Relaxed structures from a DFT study of gaseous Sn(SiH3); name: (silyl)tin

They can include metastable forms and fragments. An ion may have rearranged or come apart. Learned potentials proposed many of the starting structures.

The neutral form of Sn(SiH3) (3 H, 1 Si and 1 Sn atoms, doublet), relaxed in ωB97X-D3(BJ):
5
pbc="F F F"
Sn -2.207 0.374 -0.874
Si 0.167 0.001 0.1
H 0.773 -1.054 -0.766
H 0.202 -0.507 1.5
H 1.065 1.187 0.04

The cation of Sn(SiH3) (3 H, 1 Si and 1 Sn atoms, charge +1, singlet), relaxed in ωB97X-D3(BJ):
5
pbc="F F F"
Sn -2.158 0.402 -0.795
Si 0.261 -0.048 0.096
H 0.831 -1.081 -0.796
H 0.096 -0.519 1.489
H 0.971 1.247 0.006

The anion of Sn(SiH3) (3 H, 1 Si and 1 Sn atoms, charge -1, triplet), relaxed in ωB97X-D3(BJ):
5
pbc="F F F"
Sn -2.28 0.409 -0.884
Si 0.107 -0.019 0.042
H 0.924 -1.07 -0.67
H 0.198 -0.479 1.477
H 1.05 1.159 0.036
